Relaxed surfaces of MnVO4 (C2/c)

Miller indices refer to the conventional cell with roughly a = 5.6 Å, b = 8.1 Å, c = 6.3 Å, beta = 95.0°. A slab's termination, or an adsorbate's site, needn't be the most stable one. Unless it was free, the lattice is the bulk crystal's, which may come from another functional.

A (010) slab (4 Mn, 16 O and 4 V atoms), relaxed in r2SCAN+U:
24
Lattice="5.6205 0 0 -0.5657 6.3592 0 0 0 22.7285" pbc="T T F"
O 3.526 5.084 6.124
O 0.709 4.586 6.391
V 2.208 4.883 7.168
Mn 4.748 4.132 7.251
O -0.074 2.572 7.847
O 2.98 3.558 8.083
O 2.208 6.148 8.273
O -0.547 6.156 8.282
V 0.027 1.283 8.95
O 4.189 1.37 9.942
O 1.511 1.568 9.899
Mn 2.681 3.117 10.053
Mn 2.401 6.293 10.177
O 3.895 4.568 10.294
O 1.217 4.761 10.334
V -0.264 4.47 11.285
O 2.489 2.975 11.947
O 5.353 2.976 11.935
O 3.263 0.386 12.158
O -0.365 5.743 12.406
Mn 5.03 0.957 12.984
V 2.493 1.714 13.062
O 0.994 1.416 13.837
O 3.81 1.925 14.104

A (010) slab with H added as an adsorbate (1 H, 4 Mn, 16 O and 4 V atoms, net moment 1 μB), relaxed in r2SCAN+U with the first 8 atoms held:
25
Lattice="5.6205 0 0 -0.5657 6.3592 0 0 0 22.7285" pbc="T T F"
O 3.526 5.084 6.124
O 0.709 4.586 6.391
V 2.208 4.883 7.168
Mn 4.748 4.132 7.251
O -0.074 2.572 7.847
O 2.98 3.558 8.083
O 2.208 6.148 8.273
O -0.547 6.156 8.282
V 0.029 1.283 8.95
O 1.518 1.577 9.873
O 4.251 1.334 10.047
Mn 2.701 3.094 10.061
Mn 2.376 6.259 10.162
O 3.909 4.521 10.284
O 1.239 4.704 10.269
V -0.228 4.497 11.251
O 2.617 2.864 11.979
O -0.12 3.045 12.013
O 2.993 0.22 12.072
O -0.303 5.74 12.345
Mn 5.133 1.171 12.554
V 2.549 1.571 13.058
O 1.022 1.42 14.05
O 3.805 1.748 14.092
H 0.829 1.984 14.805

A (010) slab with H added as an adsorbate (1 H, 4 Mn, 16 O and 4 V atoms, net moment 1 μB), relaxed in r2SCAN+U with the first 8 atoms held:
25
Lattice="5.6205 0 0 -0.5657 6.3592 0 0 0 22.7285" pbc="T T F"
O 3.526 5.084 6.124
O 0.709 4.586 6.391
V 2.208 4.883 7.168
Mn 4.748 4.132 7.251
O -0.074 2.572 7.847
O 2.98 3.558 8.083
O 2.208 6.148 8.273
O -0.547 6.156 8.282
V 0.026 1.284 8.942
O 1.512 1.57 9.877
O 4.209 1.373 9.951
Mn 2.704 3.096 10.07
Mn 2.368 6.325 10.167
O 3.963 4.558 10.315
O 1.185 4.763 10.341
V -0.232 4.392 11.27
O -0.125 2.864 11.777
O 2.597 2.969 11.909
O 3.111 0.252 12.03
O -0.331 5.483 12.718
Mn 5.283 1.13 12.859
V 2.654 1.642 13.038
H 0.266 5.303 13.458
O 1.268 1.382 13.938
O 3.914 1.86 14.098

A (010) slab with H added as an adsorbate (1 H, 4 Mn, 16 O and 4 V atoms, net moment 1 μB), relaxed in r2SCAN+U with the first 8 atoms held:
25
Lattice="5.6205 0 0 -0.5657 6.3592 0 0 0 22.7285" pbc="T T F"
O 3.526 5.084 6.124
O 0.709 4.586 6.391
V 2.208 4.883 7.168
Mn 4.748 4.132 7.251
O -0.074 2.572 7.847
O 2.98 3.558 8.083
O 2.208 6.148 8.273
O -0.547 6.156 8.282
V 0.028 1.284 8.95
O 1.516 1.577 9.872
O 4.248 1.334 10.043
Mn 2.698 3.103 10.064
Mn 2.374 6.26 10.164
O 3.908 4.531 10.289
O 1.242 4.705 10.268
V -0.228 4.495 11.252
O 2.611 2.873 11.982
O -0.135 3.041 12.007
O 3.003 0.225 12.074
O -0.292 5.728 12.355
Mn 5.124 1.153 12.532
V 2.548 1.579 13.059
O 1.012 1.442 14.043
O 3.812 1.762 14.082
H 0.724 2.134 14.649

A (010) slab with H added as an adsorbate (1 H, 4 Mn, 16 O and 4 V atoms, net moment 1 μB), relaxed in r2SCAN+U with the first 8 atoms held:
25
Lattice="5.6205 0 0 -0.5657 6.3592 0 0 0 22.7285" pbc="T T F"
O 3.526 5.084 6.124
O 0.709 4.586 6.391
V 2.208 4.883 7.168
Mn 4.748 4.132 7.251
O -0.074 2.572 7.847
O 2.98 3.558 8.083
O 2.208 6.148 8.273
O -0.547 6.156 8.282
V 0.026 1.283 8.953
O 1.512 1.579 9.883
O 4.239 1.335 10.033
Mn 2.695 3.106 10.062
Mn 2.368 6.266 10.165
O 3.904 4.535 10.293
O 1.232 4.714 10.273
V -0.232 4.482 11.26
O 2.62 2.885 11.982
O -0.124 3.009 11.976
O 2.992 0.233 12.078
O -0.307 5.69 12.394
Mn 5.165 1.136 12.566
V 2.577 1.594 13.061
O 1.052 1.437 14.059
O 3.849 1.771 14.079
H 0.795 2.083 14.726
